Relaxed point defects in MgSb2O6 (P321)

Each is one defect in a periodic cell, named by the atoms that it adds and removes. Nearby atoms may have rearranged, and its site needn't be the most stable one. Unless it was free, the lattice is the bulk crystal's, which may come from another functional.

One interstitial H atom (HMg9O54Sb18, charge -1), relaxed in r2SCAN+rVV10:
82
Lattice="8.7452 0 -4.5983 -4.3726 7.5736 -4.5983 4.3726 7.5736 4.5983" pbc="T T T"
Sb 4.372 7.569 -9.167
O 4.388 4.202 -5.859
O -0.218 6.662 -5.94
O 1.436 9.232 -5.889
O 7.299 9.254 -5.869
O 7.42 4.031 -5.802
O 5.933 11.959 -5.795
O 5.77 6.699 -5.671
O 4.428 9.196 -5.691
O 2.942 6.791 -5.634
Mg 1.168 7.506 -4.666
Mg 5.966 4.831 -4.59
Sb 4.366 7.573 -4.57
Mg 5.987 10.271 -4.588
H 4.368 12.626 -4.263
O 7.308 0.83 -3.531
O 4.445 5.916 -3.496
O 2.892 8.286 -3.49
O 5.808 8.399 -3.531
O -2.977 8.466 -3.495
O 8.864 13.508 -3.49
O 5.912 3.176 -3.384
O 3.02 3.555 -3.399
O -0.22 8.413 -3.398
O 8.537 8.434 -3.383
O 1.543 10.699 -3.421
O 7.45 11.133 -3.42
O 8.749 3.377 -3.303
O -1.447 5.889 -3.337
O 1.448 5.879 -3.337
O 7.291 5.878 -3.301
O 4.463 10.651 -3.292
O 6.031 13.685 -3.293
Sb 4.37 12.621 -2.576
Sb 4.354 2.521 -2.364
Sb 0.008 10.085 -2.362
Sb 8.75 10.112 -2.362
Sb 7.393 2.333 -2.282
Sb -0.002 5.048 -2.257
Sb 3.024 5.251 -2.298
Sb -1.691 7.568 -2.297
Sb 7.067 7.575 -2.28
Sb 3.033 9.869 -2.291
Sb 7.424 12.839 -2.291
Sb 8.743 5.048 -2.218
O 2.909 1.698 -1.262
O 4.364 4.196 -1.273
O 1.444 9.243 -1.262
O 7.275 9.285 -1.289
O 10.197 9.267 -1.271
O 3.082 11.627 -1.34
O 0.028 11.776 -1.288
O 5.876 12.002 -1.341
O 7.388 4.026 -1.196
O 1.542 4.41 -1.204
O -0.221 6.703 -1.203
O 8.535 6.732 -1.195
O 0.056 1.648 -1.072
O 5.748 6.71 -1.092
O 2.914 6.798 -1.073
O 11.681 6.812 -1.092
O 4.408 9.199 -1.036
O 1.389 14.301 -1.035
Mg 5.913 10.379 -0.067
Mg 1.658 12.407 -0.067
Mg 1.577 2.751 0.008
Mg 5.901 4.823 0.008
Mg 1.198 7.562 0.008
Sb 4.372 7.575 0.029
Mg 9.97 7.62 0.008
O 4.365 5.913 1.066
O 2.898 8.337 1.101
O 5.727 8.496 1.109
O 3.034 3.533 1.214
O 8.492 8.457 1.176
O 1.567 10.75 1.201
O 1.441 5.89 1.297
O 6.986 5.951 1.309
O 4.365 10.95 1.261
Sb 3.023 5.236 2.318
Sb 7.027 7.582 2.306
Sb 3.034 9.899 2.301

One interstitial H atom (HMg9O54Sb18, atomic moments summing to 0.6 μB), loosely relaxed in r2SCAN+rVV10:
82
Lattice="8.7452 0 -4.5983 -4.3726 7.5736 -4.5983 4.3726 7.5736 4.5983" pbc="T T T"
O 4.383 4.204 -5.865
O 1.45 9.247 -5.873
O 7.28 9.262 -5.873
O 7.415 4.027 -5.81
O -0.222 6.709 -5.801
O 5.928 11.964 -5.845
O 5.763 6.705 -5.684
O 2.92 6.804 -5.676
O 4.422 9.223 -5.681
Mg 5.955 4.823 -4.604
Mg 1.197 7.573 -4.597
Sb 4.368 7.577 -4.598
Mg 5.965 10.317 -4.603
Sb 8.74 15.141 -4.596
H 4.369 12.634 -4.526
O 7.287 0.767 -3.517
O 4.43 5.931 -3.514
O 2.914 8.338 -3.51
O -2.983 8.445 -3.514
O 5.763 8.449 -3.517
O 8.807 13.5 -3.511
O 5.913 3.156 -3.403
O 3.042 3.545 -3.391
O -0.222 8.436 -3.391
O 8.519 8.444 -3.402
O 1.55 10.734 -3.388
O 7.415 11.121 -3.388
O 8.749 3.36 -3.345
O -1.464 5.882 -3.329
O 1.453 5.898 -3.328
O 7.277 5.886 -3.345
O 4.389 10.909 -3.299
O 5.844 13.492 -3.3
Sb 7.395 2.323 -2.309
Sb 4.371 2.524 -2.346
Sb -0.002 5.048 -2.257
Sb 8.742 5.048 -2.284
Sb 3.028 5.247 -2.301
Sb -1.688 7.572 -2.302
Sb 7.055 7.577 -2.309
Sb 3.024 9.891 -2.289
Sb -0.002 10.098 -2.346
Sb 8.744 10.097 -2.346
Sb 4.369 12.621 -2.25
Sb 7.407 12.819 -2.289
O 2.909 1.693 -1.267
O 4.381 4.209 -1.275
O 1.447 9.245 -1.267
O 10.198 9.247 -1.274
O 7.281 9.264 -1.275
O 0.008 11.781 -1.274
O 7.396 4.028 -1.244
O 1.547 4.409 -1.212
O -0.222 6.709 -1.211
O 8.533 6.725 -1.244
O 3.042 11.599 -1.202
O 5.919 11.982 -1.202
O 0.053 1.638 -1.084
O 5.774 6.703 -1.082
O 2.923 6.801 -1.084
O 11.661 6.793 -1.083
O 4.431 9.213 -1.076
O 1.388 14.274 -1.076
Mg 1.587 2.746 -0.005
Mg 5.949 4.819 -0.005
Mg 1.197 7.575 -0.005
Sb 4.376 7.572 0.003
Mg 9.943 7.581 -0.004
Mg 5.958 10.32 0.001
Mg 1.584 12.397 0.001
O 4.433 5.927 1.081
O 2.919 8.342 1.084
O 5.763 8.45 1.089
O 3.052 3.544 1.195
O 8.518 8.434 1.21
O 1.547 10.736 1.207
O 1.456 5.897 1.253
O 7.249 5.887 1.301
O 4.38 10.937 1.27
Sb 3.032 5.245 2.289
Sb 7.054 7.578 2.31
Sb 3.028 9.899 2.297

One interstitial H atom (HMg18O108Sb36, charge +1), loosely relaxed in r2SCAN+rVV10:
163
Lattice="8.7452 0 -9.1966 -4.3726 7.5736 -9.1966 4.3726 7.5736 9.1966" pbc="T T T"
O 5.764 6.695 -14.875
O 2.913 6.8 -14.881
O 4.434 9.207 -14.858
Mg 5.966 4.817 -13.793
Sb 4.364 7.548 -13.787
Mg 1.189 7.569 -13.79
Mg 5.974 10.205 -13.738
O 4.429 5.912 -12.706
O 2.915 8.334 -12.709
O 5.758 8.411 -12.69
Sb 7.398 2.329 -11.486
Sb 3.023 5.245 -11.488
Sb -1.68 7.576 -11.487
Sb 7.064 7.558 -11.476
Sb 3.023 9.883 -11.493
Sb 7.425 12.807 -11.486
O 4.377 4.209 -10.458
O 1.452 9.249 -10.458
O 7.28 9.262 -10.463
O 7.426 4.025 -10.387
O -0.221 6.71 -10.398
O 5.919 12.001 -10.428
O 5.766 6.697 -10.269
O 2.918 6.805 -10.278
O 4.43 9.217 -10.279
Mg 5.95 4.821 -9.197
Mg 1.193 7.575 -9.188
Sb 4.368 7.573 -9.192
Mg 5.954 10.329 -9.199
O 7.298 0.775 -8.109
O 4.432 5.935 -8.104
O -2.981 8.447 -8.107
O 2.916 8.352 -8.109
O 5.762 8.453 -8.111
O 8.797 13.503 -8.12
O 5.943 3.169 -7.972
O 3.054 3.549 -7.985
O 8.53 8.43 -7.98
O -0.229 8.451 -7.979
O 1.529 10.746 -7.975
O 7.415 11.119 -7.996
O 8.808 3.368 -7.858
O -1.459 5.887 -7.924
O 1.457 5.903 -7.921
O 7.269 5.901 -7.932
O 4.373 10.943 -7.932
O 5.826 13.47 -7.933
Sb 8.749 10.106 -6.953
Sb 7.405 2.314 -6.876
Sb 4.376 2.529 -6.935
Sb 0.006 5.052 -6.852
Sb 8.694 5.07 -6.864
Sb 3.031 5.247 -6.893
Sb -1.691 7.57 -6.894
Sb 7.047 7.597 -6.892
Sb 3.03 9.906 -6.895
Sb -0.002 10.095 -6.916
Sb 4.371 12.624 -6.857
Sb 7.397 12.818 -6.9
O 2.912 1.69 -5.867
O 5.828 1.676 -5.857
O 4.384 4.21 -5.864
O -1.47 9.263 -5.856
O 1.455 9.254 -5.856
O 7.293 9.273 -5.864
O 10.205 9.263 -5.877
O 0.004 11.796 -5.851
O 8.755 11.785 -5.877
O -1.323 4.027 -5.81
O 7.42 4.033 -5.791
O 1.55 4.411 -5.804
O -0.223 6.714 -5.805
O 8.533 6.713 -5.803
O 3.041 11.606 -5.808
O 5.919 11.982 -5.812
O 4.149 14.282 -5.807
O 5.774 6.706 -5.677
O 2.921 6.803 -5.678
O 4.431 9.219 -5.68
O 10.275 4.479 -5.629
H 10.265 5.062 -4.743
Mg 1.592 2.755 -4.595
Mg 5.946 4.822 -4.589
Mg 1.198 7.568 -4.591
Sb 4.37 7.576 -4.595
Mg 9.938 7.662 -4.606
Mg 5.961 10.331 -4.595
Mg 1.601 12.402 -4.588
O 10.206 5.811 -3.453
O 4.432 5.934 -3.505
O 2.92 8.345 -3.508
O 5.771 8.448 -3.517
O 4.152 0.868 -3.382
O 5.923 3.162 -3.38
O 3.046 3.548 -3.381
O -0.226 8.428 -3.383
O 8.529 8.446 -3.389
O 1.541 10.738 -3.387
O 10.295 10.734 -3.384
O -1.327 11.109 -3.385
O 7.418 11.117 -3.381
O 8.757 3.35 -3.329
O 0.009 3.359 -3.318
O -1.458 5.875 -3.314
O 1.457 5.896 -3.317
O 7.288 5.882 -3.34
O 4.379 10.945 -3.331
O 2.91 13.464 -3.323
O 5.826 13.471 -3.325
Sb 4.371 2.526 -2.334
Sb 8.726 5.032 -2.263
Sb 3.032 5.245 -2.292
Sb 7.067 7.578 -2.31
Sb 3.031 9.909 -2.304
Sb 0.006 10.082 -2.333
Sb 8.746 10.105 -2.331
Sb 4.372 12.625 -2.253
Sb 0.007 5.043 -2.247
O 2.912 1.69 -1.26
O 4.378 4.207 -1.253
O 1.464 9.245 -1.268
O 10.199 9.247 -1.263
O 7.287 9.256 -1.265
O 0.012 11.771 -1.262
O 7.418 4.019 -1.208
O 1.552 4.413 -1.192
O -0.213 6.701 -1.192
O 8.56 6.706 -1.247
O 3.043 11.603 -1.209
O 5.918 11.985 -1.204
O 0.054 1.646 -1.074
O 5.783 6.704 -1.091
O 2.927 6.796 -1.065
O 11.657 6.801 -1.103
O 4.439 9.23 -1.091
O 1.388 14.274 -1.087
Sb 0.001 0 -0.001
Mg 1.592 2.747 0.003
Mg 5.974 4.821 -0.005
Mg 1.206 7.571 0.007
Sb 4.389 7.592 -0.018
Mg 9.943 7.576 0.006
Mg 5.971 10.331 0.003
Mg 1.596 12.4 0.002
O 4.465 5.938 1.066
O 2.932 8.33 1.092
O 5.772 8.451 1.082
O 8.532 8.443 1.213
O 1.554 10.736 1.198
O 2.996 3.559 1.281
O 1.463 5.867 1.324
O 7.288 5.892 1.263
O 4.387 10.942 1.268
Sb 3.097 5.284 2.277
Sb 7.064 7.577 2.299
Sb 3.036 9.907 2.29
O 5.758 6.704 3.511
O 2.917 6.79 3.525
O 4.428 9.217 3.516
Sb 4.382 7.585 4.608
O 4.426 5.927 5.678
O 2.914 8.339 5.685
O 5.768 8.451 5.692
